Relaxed structures from a DFT study of Ag at the Σ9 (114)[1-10] symmetric tilt grain boundary in fcc Cu

They can include metastable forms and reference structures, such as a clean host or a free molecule. Learned potentials proposed many of the starting structures, and made any amorphous part.

A slab (1 Ag and 215 Cu atoms), relaxed in r2SCAN with the first 32 atoms held:
216
Lattice="10.1135 0 0 5.0567 10.727 0 0 0 35.8" pbc="T T F"
Cu 0.633 1.252 16.306
Cu 3.161 1.252 16.306
Cu 5.69 1.252 16.306
Cu 8.218 1.252 16.306
Cu 4.426 5.955 16.878
Cu 6.954 5.955 16.878
Cu 9.482 5.955 16.878
Cu 12.01 5.955 16.878
Cu 6.954 10.02 17.302
Cu 9.482 10.02 17.302
Cu 12.01 10.02 17.302
Cu 14.539 10.02 17.302
Cu 1.897 2.639 17.849
Cu 4.426 2.639 17.849
Cu 6.954 2.639 17.849
Cu 9.482 2.639 17.849
Cu 5.69 8.003 17.95
Cu 8.218 8.003 17.95
Cu 10.746 8.003 17.95
Cu 13.274 8.003 17.95
Cu 3.161 4.656 18.496
Cu 5.69 4.656 18.496
Cu 8.218 4.656 18.496
Cu 10.746 4.656 18.496
Cu 0.633 0.592 18.92
Cu 3.161 0.592 18.92
Cu 5.69 0.592 18.92
Cu 8.218 0.592 18.92
Cu 4.426 6.616 19.492
Cu 6.954 6.616 19.492
Cu 9.482 6.616 19.492
Cu 12.01 6.616 19.492
Ag 10.738 8.303 6.198
Cu 5.682 8.272 6.505
Cu 8.145 8.272 6.489
Cu 13.332 8.271 6.488
Cu 9.45 6.056 6.941
Cu 12.028 6.056 6.941
Cu 4.426 6.091 6.956
Cu 6.938 6.091 6.956
Cu 6.94 10.295 7.484
Cu 9.457 10.325 7.484
Cu 12.019 10.326 7.484
Cu 14.537 10.295 7.484
Cu 3.157 4.045 7.913
Cu 5.681 4.05 7.912
Cu 8.206 4.045 7.913
Cu 10.738 4.046 7.908
Cu 4.42 8.004 8.549
Cu 6.942 8.004 8.549
Cu 9.476 8.007 8.497
Cu 11.999 8.007 8.496
Cu 3.148 1.517 8.59
Cu 5.681 1.518 8.588
Cu 8.214 1.517 8.589
Cu 10.738 1.514 8.588
Cu 4.417 5.658 9.342
Cu 6.944 5.658 9.342
Cu 9.474 5.664 9.33
Cu 12 5.664 9.33
Cu 5.683 9.894 9.597
Cu 8.214 9.888 9.59
Cu 10.739 9.886 9.581
Cu 13.265 9.888 9.59
Cu 1.889 3.264 9.954
Cu 4.417 3.26 9.957
Cu 6.946 3.26 9.957
Cu 9.474 3.264 9.954
Cu 5.682 7.433 10.59
Cu 8.219 7.438 10.574
Cu 10.739 7.444 10.561
Cu 13.259 7.438 10.574
Cu 1.894 0.96 10.778
Cu 4.423 0.957 10.777
Cu 6.948 0.957 10.777
Cu 9.477 0.96 10.778
Cu 3.152 5.005 11.399
Cu 5.683 5.002 11.405
Cu 8.214 5.005 11.399
Cu 10.74 5.008 11.395
Cu 4.42 9.289 11.663
Cu 6.953 9.289 11.663
Cu 9.482 9.291 11.662
Cu 12.005 9.291 11.663
Cu 3.161 2.698 12.147
Cu 5.688 2.696 12.148
Cu 8.216 2.698 12.147
Cu 10.745 2.7 12.146
Cu 4.419 6.779 12.628
Cu 6.955 6.779 12.628
Cu 9.483 6.783 12.624
Cu 12.005 6.783 12.624
Cu 0.633 0.366 12.876
Cu 3.162 0.366 12.877
Cu 5.69 0.366 12.879
Cu 8.218 0.366 12.877
Cu 4.425 4.416 13.569
Cu 6.955 4.416 13.569
Cu 9.483 4.418 13.566
Cu 12.01 4.418 13.566
Cu 5.69 8.62 13.689
Cu 8.22 8.621 13.69
Cu 10.747 8.622 13.692
Cu 13.274 8.621 13.69
Cu 1.899 2.12 14.315
Cu 4.427 2.119 14.316
Cu 6.956 2.119 14.316
Cu 9.484 2.12 14.315
Cu 3.161 6.211 14.729
Cu 5.69 6.211 14.729
Cu 8.22 6.212 14.729
Cu 10.747 6.212 14.729
Cu 6.956 10.401 14.883
Cu 9.484 10.402 14.884
Cu 12.013 10.402 14.884
Cu 14.542 10.402 14.883
Cu 4.426 8.118 15.767
Cu 6.954 8.118 15.766
Cu 9.482 8.118 15.768
Cu 12.011 8.118 15.767
Cu 3.16 3.864 15.871
Cu 5.689 3.864 15.871
Cu 8.217 3.864 15.871
Cu 10.745 3.864 15.87
Cu 4.425 9.227 19.927
Cu 6.953 9.227 19.927
Cu 9.482 9.227 19.927
Cu 12.01 9.227 19.927
Cu 3.162 2.755 20.033
Cu 5.69 2.755 20.033
Cu 8.218 2.755 20.033
Cu 10.747 2.755 20.033
Cu 3.163 5.039 20.916
Cu 5.692 5.039 20.916
Cu 8.22 5.039 20.916
Cu 10.748 5.039 20.916
Cu 1.898 0.848 21.067
Cu 4.426 0.848 21.067
Cu 6.954 0.848 21.067
Cu 9.483 0.848 21.067
Cu 5.692 7.484 21.484
Cu 8.22 7.484 21.484
Cu 10.748 7.484 21.484
Cu 13.277 7.484 21.484
Cu 1.897 3.26 22.11
Cu 4.426 3.26 22.11
Cu 6.954 3.26 22.11
Cu 9.482 3.26 22.11
Cu 5.689 9.78 22.231
Cu 8.218 9.78 22.231
Cu 10.746 9.78 22.23
Cu 13.275 9.78 22.231
Cu 4.426 5.732 22.922
Cu 6.954 5.732 22.922
Cu 9.483 5.732 22.922
Cu 12.011 5.732 22.922
Cu 3.158 1.416 23.167
Cu 5.687 1.416 23.167
Cu 8.215 1.416 23.167
Cu 10.743 1.416 23.167
Cu 4.424 8.064 23.654
Cu 6.952 8.064 23.654
Cu 9.481 8.064 23.654
Cu 12.009 8.064 23.654
Cu 3.158 3.931 24.137
Cu 5.686 3.931 24.137
Cu 8.215 3.931 24.137
Cu 10.743 3.931 24.137
Cu 6.947 10.369 24.399
Cu 9.475 10.369 24.399
Cu 12.003 10.369 24.399
Cu 14.532 10.369 24.399
Cu 3.157 6.328 25.023
Cu 5.685 6.328 25.023
Cu 8.214 6.329 25.023
Cu 10.742 6.328 25.023
Cu 1.889 2.075 25.212
Cu 4.418 2.075 25.212
Cu 6.946 2.075 25.212
Cu 9.474 2.075 25.212
Cu 5.681 8.628 25.852
Cu 8.209 8.628 25.852
Cu 10.738 8.628 25.852
Cu 13.266 8.628 25.852
Cu 4.418 4.535 26.208
Cu 6.947 4.535 26.208
Cu 9.475 4.535 26.208
Cu 12.004 4.535 26.208
Cu 0.623 0.301 26.461
Cu 3.151 0.301 26.461
Cu 5.68 0.301 26.461
Cu 8.208 0.301 26.461
Cu 4.416 6.879 27.218
Cu 6.944 6.879 27.218
Cu 9.473 6.88 27.218
Cu 12.001 6.879 27.218
Cu 3.152 2.647 27.257
Cu 5.681 2.647 27.257
Cu 8.209 2.647 27.257
Cu 10.738 2.647 27.257
Cu 6.945 9.425 27.894
Cu 9.473 9.425 27.893
Cu 12.001 9.425 27.893
Cu 14.53 9.425 27.894
Cu 3.153 4.932 28.322
Cu 5.681 4.932 28.322
Cu 8.209 4.932 28.322
Cu 10.738 4.932 28.322
Cu 0.625 0.742 28.848
Cu 3.153 0.742 28.848
Cu 5.681 0.743 28.848
Cu 8.21 0.743 28.848
Cu 1.889 2.915 29.297
Cu 4.417 2.915 29.297
Cu 6.945 2.915 29.297
Cu 9.474 2.915 29.297

A slab (1 Ag and 215 Cu atoms), relaxed in r2SCAN with the first 32 atoms held:
216
Lattice="10.1135 0 0 5.0567 10.727 0 0 0 35.8" pbc="T T F"
Cu 0.633 1.252 16.306
Cu 3.161 1.252 16.306
Cu 5.69 1.252 16.306
Cu 8.218 1.252 16.306
Cu 4.426 5.955 16.878
Cu 6.954 5.955 16.878
Cu 9.482 5.955 16.878
Cu 12.01 5.955 16.878
Cu 6.954 10.02 17.302
Cu 9.482 10.02 17.302
Cu 12.01 10.02 17.302
Cu 14.539 10.02 17.302
Cu 1.897 2.639 17.849
Cu 4.426 2.639 17.849
Cu 6.954 2.639 17.849
Cu 9.482 2.639 17.849
Cu 5.69 8.003 17.95
Cu 8.218 8.003 17.95
Cu 10.746 8.003 17.95
Cu 13.274 8.003 17.95
Cu 3.161 4.656 18.496
Cu 5.69 4.656 18.496
Cu 8.218 4.656 18.496
Cu 10.746 4.656 18.496
Cu 0.633 0.592 18.92
Cu 3.161 0.592 18.92
Cu 5.69 0.592 18.92
Cu 8.218 0.592 18.92
Cu 4.426 6.616 19.492
Cu 6.954 6.616 19.492
Cu 9.482 6.616 19.492
Cu 12.01 6.616 19.492
Cu 5.681 8.278 6.5
Cu 8.21 8.278 6.5
Cu 10.738 8.277 6.5
Cu 13.267 8.278 6.5
Cu 4.418 6.105 6.95
Cu 6.946 6.105 6.95
Cu 9.474 6.105 6.95
Cu 12.003 6.105 6.95
Cu 6.946 10.294 7.476
Cu 9.474 10.294 7.476
Cu 12.002 10.294 7.476
Cu 14.531 10.294 7.476
Cu 3.152 4.061 7.904
Cu 5.681 4.061 7.904
Cu 8.209 4.061 7.904
Cu 10.737 4.061 7.904
Cu 4.417 8.009 8.541
Cu 6.945 8.009 8.541
Cu 9.474 8.009 8.541
Cu 12.002 8.009 8.541
Cu 3.152 1.515 8.58
Cu 5.681 1.515 8.58
Cu 8.209 1.515 8.58
Cu 10.737 1.515 8.58
Cu 4.416 5.664 9.337
Cu 6.944 5.664 9.337
Cu 9.473 5.664 9.337
Cu 12.001 5.664 9.337
Cu 5.683 9.897 9.589
Cu 8.211 9.897 9.589
Cu 10.74 9.897 9.589
Cu 13.268 9.897 9.589
Cu 1.889 3.264 9.946
Cu 4.417 3.264 9.946
Cu 6.945 3.264 9.946
Cu 9.474 3.264 9.946
Cu 5.682 7.437 10.585
Cu 8.21 7.437 10.585
Cu 10.739 7.437 10.585
Cu 13.267 7.437 10.585
Cu 1.893 0.964 10.775
Cu 4.421 0.964 10.775
Cu 6.95 0.964 10.775
Cu 9.478 0.964 10.775
Cu 3.155 5.005 11.399
Cu 5.683 5.005 11.399
Cu 8.211 5.005 11.399
Cu 10.739 5.005 11.399
Cu 4.422 9.294 11.661
Cu 6.95 9.294 11.661
Cu 9.479 9.294 11.661
Cu 12.007 9.294 11.661
Cu 3.16 2.7 12.144
Cu 5.688 2.7 12.143
Cu 8.217 2.7 12.143
Cu 10.745 2.7 12.143
Cu 4.423 6.779 12.632
Cu 6.951 6.779 12.631
Cu 9.479 6.779 12.632
Cu 12.008 6.779 12.631
Cu 0.633 0.368 12.876
Cu 3.162 0.368 12.876
Cu 5.69 0.368 12.876
Cu 8.219 0.368 12.876
Cu 4.425 4.416 13.568
Cu 6.954 4.416 13.567
Cu 9.482 4.416 13.567
Cu 12.011 4.416 13.567
Cu 5.69 8.623 13.688
Cu 8.219 8.623 13.688
Cu 10.747 8.623 13.688
Cu 13.275 8.623 13.688
Cu 1.899 2.12 14.314
Cu 4.428 2.12 14.314
Cu 6.956 2.12 14.314
Cu 9.484 2.12 14.314
Cu 3.162 6.211 14.731
Cu 5.69 6.211 14.731
Cu 8.219 6.211 14.731
Cu 10.747 6.211 14.731
Cu 6.956 10.402 14.882
Cu 9.484 10.402 14.882
Cu 12.013 10.402 14.882
Cu 14.541 10.402 14.882
Cu 4.426 8.119 15.766
Cu 6.954 8.119 15.766
Cu 9.482 8.118 15.766
Cu 12.011 8.119 15.766
Cu 3.16 3.863 15.871
Cu 5.689 3.863 15.871
Cu 8.217 3.863 15.871
Cu 10.745 3.863 15.871
Cu 4.424 9.228 19.928
Cu 6.953 9.228 19.928
Cu 9.482 9.228 19.928
Cu 12.01 9.228 19.929
Cu 3.162 2.755 20.032
Cu 5.69 2.755 20.031
Cu 8.217 2.755 20.031
Cu 10.746 2.755 20.032
Cu 3.164 5.039 20.915
Cu 5.693 5.039 20.915
Cu 8.219 5.039 20.915
Cu 10.747 5.039 20.915
Cu 1.898 0.848 21.069
Cu 4.427 0.848 21.068
Cu 6.954 0.848 21.068
Cu 9.482 0.848 21.068
Cu 5.692 7.485 21.483
Cu 8.22 7.485 21.483
Cu 10.748 7.485 21.485
Cu 13.277 7.485 21.485
Cu 1.897 3.257 22.107
Cu 4.428 3.258 22.108
Cu 6.954 3.259 22.11
Cu 9.479 3.258 22.107
Cu 5.688 9.781 22.232
Cu 8.219 9.781 22.233
Cu 10.748 9.783 22.237
Cu 13.273 9.783 22.236
Cu 4.429 5.731 22.919
Cu 6.954 5.731 22.923
Cu 9.479 5.732 22.919
Cu 12.011 5.731 22.918
Cu 3.161 1.416 23.169
Cu 5.689 1.417 23.171
Cu 8.212 1.416 23.171
Cu 10.74 1.416 23.169
Cu 4.425 8.066 23.652
Cu 6.952 8.065 23.652
Cu 9.479 8.066 23.653
Cu 12.009 8.067 23.657
Cu 3.162 3.926 24.129
Cu 5.688 3.928 24.139
Cu 8.212 3.928 24.139
Cu 10.738 3.926 24.129
Cu 6.947 10.371 24.396
Cu 9.48 10.372 24.408
Cu 12.003 10.37 24.421
Cu 14.526 10.371 24.408
Cu 3.159 6.323 25.011
Cu 5.685 6.331 25.023
Cu 8.213 6.331 25.023
Cu 10.739 6.323 25.011
Cu 1.889 2.077 25.21
Cu 4.422 2.073 25.22
Cu 6.946 2.066 25.226
Cu 9.469 2.073 25.22
Cu 5.684 8.634 25.846
Cu 8.206 8.634 25.846
Cu 10.731 8.625 25.849
Cu 13.272 8.625 25.849
Cu 4.418 4.539 26.206
Cu 6.947 4.54 26.209
Cu 9.476 4.539 26.206
Cu 12.003 4.511 26.191
Cu 0.626 0.312 26.458
Cu 3.147 0.312 26.458
Cu 5.678 0.294 26.495
Cu 8.209 0.294 26.495
Cu 12.001 6.803 27.172
Cu 4.413 6.89 27.219
Cu 6.944 6.892 27.217
Cu 9.476 6.89 27.219
Cu 3.154 2.651 27.26
Cu 5.682 2.656 27.263
Cu 8.208 2.656 27.264
Cu 10.736 2.65 27.26
Cu 4.482 9.436 27.905
Cu 6.944 9.438 27.895
Cu 9.406 9.436 27.904
Ag 12.001 9.274 28.169
Cu 3.154 4.934 28.319
Cu 10.737 4.934 28.319
Cu 5.681 4.95 28.319
Cu 8.21 4.95 28.319
Cu 0.631 0.763 28.854
Cu 3.146 0.763 28.854
Cu 5.657 0.799 28.889
Cu 8.233 0.799 28.889
Cu 1.888 2.934 29.302
Cu 4.412 2.949 29.304
Cu 9.479 2.948 29.303
Cu 6.945 2.952 29.305

A slab (1 Ag and 215 Cu atoms), relaxed in r2SCAN with the first 32 atoms held:
216
Lattice="10.1135 0 0 5.0567 10.727 0 0 0 35.8" pbc="T T F"
Cu 0.633 1.252 16.306
Cu 3.161 1.252 16.306
Cu 5.69 1.252 16.306
Cu 8.218 1.252 16.306
Cu 4.426 5.955 16.878
Cu 6.954 5.955 16.878
Cu 9.482 5.955 16.878
Cu 12.01 5.955 16.878
Cu 6.954 10.02 17.302
Cu 9.482 10.02 17.302
Cu 12.01 10.02 17.302
Cu 14.539 10.02 17.302
Cu 1.897 2.639 17.849
Cu 4.426 2.639 17.849
Cu 6.954 2.639 17.849
Cu 9.482 2.639 17.849
Cu 5.69 8.003 17.95
Cu 8.218 8.003 17.95
Cu 10.746 8.003 17.95
Cu 13.274 8.003 17.95
Cu 3.161 4.656 18.496
Cu 5.69 4.656 18.496
Cu 8.218 4.656 18.496
Cu 10.746 4.656 18.496
Cu 0.633 0.592 18.92
Cu 3.161 0.592 18.92
Cu 5.69 0.592 18.92
Cu 8.218 0.592 18.92
Cu 4.426 6.616 19.492
Cu 6.954 6.616 19.492
Cu 9.482 6.616 19.492
Cu 12.01 6.616 19.492
Cu 5.681 8.278 6.498
Cu 8.21 8.277 6.496
Cu 10.739 8.277 6.497
Cu 13.267 8.277 6.498
Cu 4.418 6.105 6.947
Cu 6.947 6.105 6.946
Cu 9.475 6.104 6.947
Cu 12.003 6.104 6.947
Cu 6.946 10.294 7.472
Cu 9.474 10.294 7.471
Cu 12.002 10.294 7.472
Cu 14.531 10.294 7.472
Cu 3.153 4.059 7.901
Cu 5.682 4.06 7.901
Cu 8.21 4.06 7.9
Cu 10.738 4.059 7.901
Cu 4.417 8.008 8.539
Cu 6.946 8.008 8.538
Cu 9.474 8.009 8.537
Cu 12.002 8.009 8.538
Cu 3.152 1.515 8.575
Cu 5.681 1.514 8.576
Cu 8.208 1.514 8.576
Cu 10.737 1.514 8.577
Cu 4.415 5.663 9.334
Cu 6.944 5.664 9.333
Cu 9.472 5.663 9.334
Cu 12.001 5.663 9.334
Cu 5.683 9.896 9.587
Cu 8.211 9.897 9.586
Cu 10.739 9.897 9.586
Cu 13.268 9.896 9.586
Cu 1.889 3.263 9.943
Cu 4.417 3.263 9.943
Cu 6.946 3.263 9.943
Cu 9.474 3.263 9.944
Cu 5.682 7.436 10.583
Cu 8.21 7.436 10.583
Cu 10.739 7.437 10.582
Cu 13.267 7.436 10.583
Cu 1.893 0.963 10.773
Cu 4.421 0.963 10.773
Cu 6.95 0.963 10.772
Cu 9.478 0.964 10.773
Cu 3.154 5.004 11.396
Cu 5.683 5.004 11.395
Cu 8.21 5.004 11.396
Cu 10.739 5.005 11.396
Cu 4.422 9.293 11.659
Cu 6.95 9.293 11.659
Cu 9.479 9.294 11.658
Cu 12.007 9.293 11.658
Cu 3.16 2.7 12.142
Cu 5.688 2.699 12.141
Cu 8.217 2.7 12.141
Cu 10.745 2.7 12.141
Cu 4.423 6.779 12.63
Cu 6.951 6.778 12.629
Cu 9.479 6.778 12.629
Cu 12.008 6.779 12.63
Cu 0.633 0.368 12.874
Cu 3.161 0.368 12.875
Cu 5.69 0.368 12.874
Cu 8.218 0.368 12.874
Cu 4.425 4.416 13.565
Cu 6.952 4.415 13.566
Cu 9.481 4.416 13.565
Cu 12.01 4.416 13.566
Cu 5.69 8.622 13.687
Cu 8.218 8.622 13.686
Cu 10.746 8.623 13.686
Cu 13.275 8.623 13.687
Cu 1.9 2.119 14.313
Cu 4.428 2.12 14.313
Cu 6.957 2.119 14.313
Cu 9.485 2.121 14.313
Cu 3.161 6.211 14.73
Cu 5.689 6.211 14.73
Cu 8.218 6.21 14.73
Cu 10.746 6.211 14.73
Cu 6.955 10.402 14.882
Cu 9.484 10.402 14.882
Cu 12.012 10.402 14.882
Cu 14.541 10.402 14.881
Cu 4.424 8.119 15.765
Cu 6.953 8.118 15.765
Cu 9.482 8.118 15.765
Cu 12.01 8.119 15.765
Cu 3.16 3.863 15.87
Cu 5.688 3.863 15.87
Cu 8.217 3.863 15.87
Cu 10.746 3.863 15.87
Cu 4.425 9.227 19.927
Cu 6.954 9.226 19.927
Cu 9.482 9.227 19.927
Cu 12.01 9.228 19.928
Cu 3.162 2.756 20.034
Cu 5.69 2.755 20.033
Cu 8.22 2.755 20.034
Cu 10.748 2.756 20.034
Cu 3.163 5.041 20.917
Cu 5.692 5.038 20.915
Cu 8.223 5.039 20.915
Cu 10.751 5.041 20.917
Cu 1.899 0.85 21.068
Cu 4.427 0.848 21.069
Cu 6.955 0.849 21.069
Cu 9.484 0.849 21.069
Cu 5.692 7.483 21.483
Cu 8.222 7.483 21.484
Cu 10.75 7.485 21.484
Cu 13.277 7.485 21.484
Cu 1.899 3.264 22.113
Cu 4.426 3.261 22.112
Cu 6.955 3.26 22.111
Cu 9.485 3.262 22.113
Cu 5.691 9.78 22.228
Cu 8.219 9.78 22.228
Cu 10.748 9.781 22.232
Cu 13.275 9.781 22.231
Cu 4.426 5.731 22.922
Cu 6.956 5.728 22.919
Cu 9.486 5.731 22.923
Cu 12.013 5.735 22.928
Cu 3.158 1.419 23.168
Cu 5.688 1.419 23.17
Cu 8.217 1.419 23.17
Cu 10.746 1.42 23.168
Cu 6.954 8.059 23.65
Cu 4.425 8.062 23.653
Cu 9.483 8.061 23.654
Cu 12.01 8.064 23.663
Cu 3.157 3.933 24.145
Cu 5.686 3.93 24.14
Cu 8.217 3.93 24.141
Cu 10.748 3.934 24.146
Cu 6.948 10.365 24.394
Cu 9.473 10.371 24.393
Cu 12.005 10.375 24.401
Cu 14.538 10.371 24.394
Cu 3.161 6.325 25.034
Cu 5.688 6.317 25.018
Cu 8.215 6.317 25.018
Cu 10.742 6.326 25.034
Cu 1.891 2.067 25.22
Cu 4.415 2.076 25.216
Cu 6.948 2.08 25.219
Cu 9.48 2.077 25.217
Cu 5.686 8.618 25.844
Cu 8.207 8.617 25.844
Cu 10.726 8.649 25.838
Cu 13.28 8.649 25.838
Cu 4.416 4.524 26.222
Cu 6.949 4.529 26.215
Cu 9.482 4.525 26.222
Cu 12.006 4.512 26.233
Cu 0.627 0.282 26.462
Cu 3.15 0.282 26.46
Cu 5.669 0.316 26.456
Cu 8.222 0.316 26.457
Cu 4.485 6.855 27.222
Cu 6.947 6.861 27.222
Cu 9.408 6.854 27.222
Cu 3.158 2.612 27.272
Cu 5.683 2.644 27.27
Cu 8.211 2.645 27.27
Cu 10.737 2.612 27.273
Ag 12.003 6.95 27.48
Cu 6.946 9.394 27.892
Cu 9.484 9.405 27.892
Cu 14.524 9.405 27.892
Cu 12.003 9.528 27.912
Cu 5.691 4.905 28.346
Cu 8.204 4.905 28.345
Cu 3.184 4.837 28.378
Cu 10.711 4.837 28.378
Cu 0.628 0.7 28.857
Cu 3.154 0.699 28.856
Cu 5.675 0.739 28.862
Cu 8.221 0.74 28.863
Cu 1.891 2.85 29.323
Cu 4.423 2.866 29.327
Cu 6.947 2.893 29.319
Cu 9.472 2.867 29.327

A slab (1 Ag and 216 Cu atoms), relaxed in r2SCAN with the first 32 atoms held:
217
Lattice="10.1135 0 0 5.0567 10.727 0 0 0 35.8" pbc="T T F"
Cu 0.633 1.252 16.306
Cu 3.161 1.252 16.306
Cu 5.69 1.252 16.306
Cu 8.218 1.252 16.306
Cu 4.426 5.955 16.878
Cu 6.954 5.955 16.878
Cu 9.482 5.955 16.878
Cu 12.01 5.955 16.878
Cu 6.954 10.02 17.302
Cu 9.482 10.02 17.302
Cu 12.01 10.02 17.302
Cu 14.539 10.02 17.302
Cu 1.897 2.639 17.849
Cu 4.426 2.639 17.849
Cu 6.954 2.639 17.849
Cu 9.482 2.639 17.849
Cu 5.69 8.003 17.95
Cu 8.218 8.003 17.95
Cu 10.746 8.003 17.95
Cu 13.274 8.003 17.95
Cu 3.161 4.656 18.496
Cu 5.69 4.656 18.496
Cu 8.218 4.656 18.496
Cu 10.746 4.656 18.496
Cu 0.633 0.592 18.92
Cu 3.161 0.592 18.92
Cu 5.69 0.592 18.92
Cu 8.218 0.592 18.92
Cu 4.426 6.616 19.492
Cu 6.954 6.616 19.492
Cu 9.482 6.616 19.492
Cu 12.01 6.616 19.492
Cu 5.681 8.278 6.501
Cu 8.21 8.278 6.501
Cu 10.738 8.278 6.501
Cu 13.266 8.278 6.501
Cu 4.417 6.106 6.95
Cu 6.946 6.105 6.95
Cu 9.474 6.105 6.95
Cu 12.002 6.106 6.95
Cu 6.945 10.294 7.476
Cu 9.474 10.294 7.476
Cu 12.002 10.294 7.476
Cu 14.53 10.294 7.476
Cu 3.152 4.061 7.904
Cu 5.681 4.061 7.904
Cu 8.209 4.061 7.904
Cu 10.737 4.061 7.904
Cu 4.417 8.01 8.541
Cu 6.945 8.01 8.541
Cu 9.473 8.01 8.541
Cu 12.002 8.01 8.541
Cu 3.152 1.516 8.58
Cu 5.68 1.515 8.58
Cu 8.209 1.515 8.58
Cu 10.737 1.516 8.581
Cu 4.415 5.664 9.337
Cu 6.944 5.664 9.337
Cu 9.472 5.664 9.337
Cu 12.001 5.664 9.337
Cu 5.683 9.898 9.589
Cu 8.211 9.898 9.589
Cu 10.739 9.898 9.59
Cu 13.268 9.898 9.589
Cu 1.888 3.264 9.946
Cu 4.417 3.264 9.946
Cu 6.945 3.264 9.946
Cu 9.473 3.264 9.946
Cu 5.682 7.438 10.586
Cu 8.21 7.437 10.586
Cu 10.738 7.437 10.586
Cu 13.267 7.438 10.586
Cu 1.893 0.964 10.775
Cu 4.421 0.964 10.775
Cu 6.95 0.964 10.775
Cu 9.478 0.964 10.775
Cu 3.154 5.005 11.399
Cu 5.683 5.005 11.399
Cu 8.211 5.005 11.399
Cu 10.739 5.005 11.399
Cu 4.422 9.294 11.661
Cu 6.95 9.294 11.661
Cu 9.479 9.294 11.661
Cu 12.007 9.294 11.661
Cu 3.16 2.7 12.144
Cu 5.688 2.7 12.144
Cu 8.216 2.7 12.144
Cu 10.745 2.7 12.144
Cu 4.422 6.779 12.632
Cu 6.951 6.779 12.632
Cu 9.479 6.779 12.632
Cu 12.008 6.779 12.632
Cu 0.633 0.368 12.876
Cu 3.162 0.369 12.876
Cu 5.69 0.369 12.876
Cu 8.218 0.369 12.876
Cu 4.425 4.416 13.569
Cu 6.954 4.416 13.568
Cu 9.482 4.416 13.568
Cu 12.01 4.416 13.568
Cu 5.69 8.623 13.688
Cu 8.218 8.623 13.688
Cu 10.747 8.623 13.688
Cu 13.275 8.623 13.688
Cu 1.899 2.12 14.314
Cu 4.427 2.12 14.315
Cu 6.955 2.12 14.315
Cu 9.484 2.12 14.314
Cu 3.162 6.211 14.732
Cu 5.69 6.211 14.731
Cu 8.218 6.211 14.731
Cu 10.747 6.211 14.732
Cu 6.956 10.402 14.882
Cu 9.484 10.402 14.883
Cu 12.013 10.402 14.882
Cu 14.541 10.402 14.882
Cu 4.425 8.119 15.766
Cu 6.954 8.119 15.766
Cu 9.482 8.119 15.766
Cu 12.01 8.119 15.766
Cu 3.16 3.864 15.871
Cu 5.689 3.864 15.873
Cu 8.217 3.863 15.871
Cu 10.745 3.864 15.871
Cu 4.424 9.228 19.927
Cu 6.952 9.228 19.927
Cu 9.481 9.228 19.929
Cu 12.009 9.228 19.929
Cu 3.162 2.755 20.032
Cu 5.689 2.756 20.032
Cu 8.216 2.755 20.032
Cu 10.746 2.755 20.032
Cu 3.164 5.04 20.915
Cu 5.691 5.041 20.919
Cu 8.218 5.039 20.915
Cu 10.748 5.038 20.914
Cu 1.897 0.849 21.068
Cu 4.426 0.849 21.069
Cu 6.953 0.848 21.069
Cu 9.481 0.848 21.068
Cu 5.691 7.485 21.482
Cu 8.217 7.484 21.48
Cu 10.748 7.484 21.483
Cu 13.278 7.484 21.481
Cu 1.898 3.259 22.107
Cu 4.427 3.26 22.11
Cu 6.951 3.26 22.111
Cu 9.48 3.259 22.107
Cu 5.689 9.782 22.23
Cu 8.216 9.782 22.233
Cu 10.745 9.782 22.235
Cu 13.274 9.782 22.233
Cu 4.423 5.732 22.926
Cu 6.955 5.732 22.926
Cu 9.482 5.729 22.919
Cu 12.01 5.729 22.919
Cu 3.157 1.419 23.17
Cu 5.686 1.419 23.172
Cu 8.214 1.419 23.169
Cu 10.742 1.419 23.168
Cu 9.476 8.063 23.646
Cu 12.011 8.063 23.647
Cu 4.425 8.065 23.652
Cu 6.949 8.065 23.651
Cu 3.158 3.928 24.136
Cu 5.685 3.932 24.145
Cu 8.212 3.928 24.135
Cu 10.742 3.923 24.131
Cu 6.944 10.373 24.401
Cu 9.472 10.373 24.402
Cu 12.004 10.373 24.402
Cu 14.532 10.372 24.401
Cu 3.154 6.327 25.026
Cu 5.684 6.327 25.022
Cu 8.214 6.327 25.025
Cu 10.741 6.322 25.017
Cu 1.889 2.071 25.22
Cu 4.415 2.075 25.22
Cu 6.945 2.076 25.22
Cu 9.472 2.071 25.22
Cu 5.679 8.633 25.85
Cu 8.205 8.636 25.843
Cu 10.736 8.635 25.823
Cu 13.267 8.636 25.843
Cu 4.413 4.534 26.218
Cu 6.949 4.534 26.218
Cu 9.477 4.521 26.205
Cu 11.999 4.522 26.206
Cu 0.621 0.307 26.468
Cu 3.158 0.296 26.473
Cu 5.678 0.294 26.468
Cu 8.197 0.296 26.474
Cu 4.427 6.88 27.216
Cu 6.93 6.881 27.216
Cu 9.433 6.859 27.18
Cu 12.037 6.86 27.183
Cu 3.149 2.647 27.267
Cu 5.679 2.638 27.267
Cu 8.209 2.647 27.267
Cu 10.736 2.659 27.269
Cu 6.94 9.427 27.895
Cu 9.465 9.414 27.929
Cu 12.004 9.413 27.93
Cu 14.53 9.427 27.895
Cu 3.149 4.935 28.339
Cu 5.679 4.925 28.328
Cu 8.21 4.935 28.339
Cu 10.736 4.956 28.362
Cu 0.623 0.747 28.855
Cu 3.148 0.743 28.858
Cu 5.679 0.732 28.864
Cu 8.21 0.743 28.859
Cu 1.887 2.92 29.309
Cu 4.415 2.911 29.306
Cu 6.943 2.912 29.306
Cu 9.472 2.92 29.31
Ag 10.729 7.506 29.297
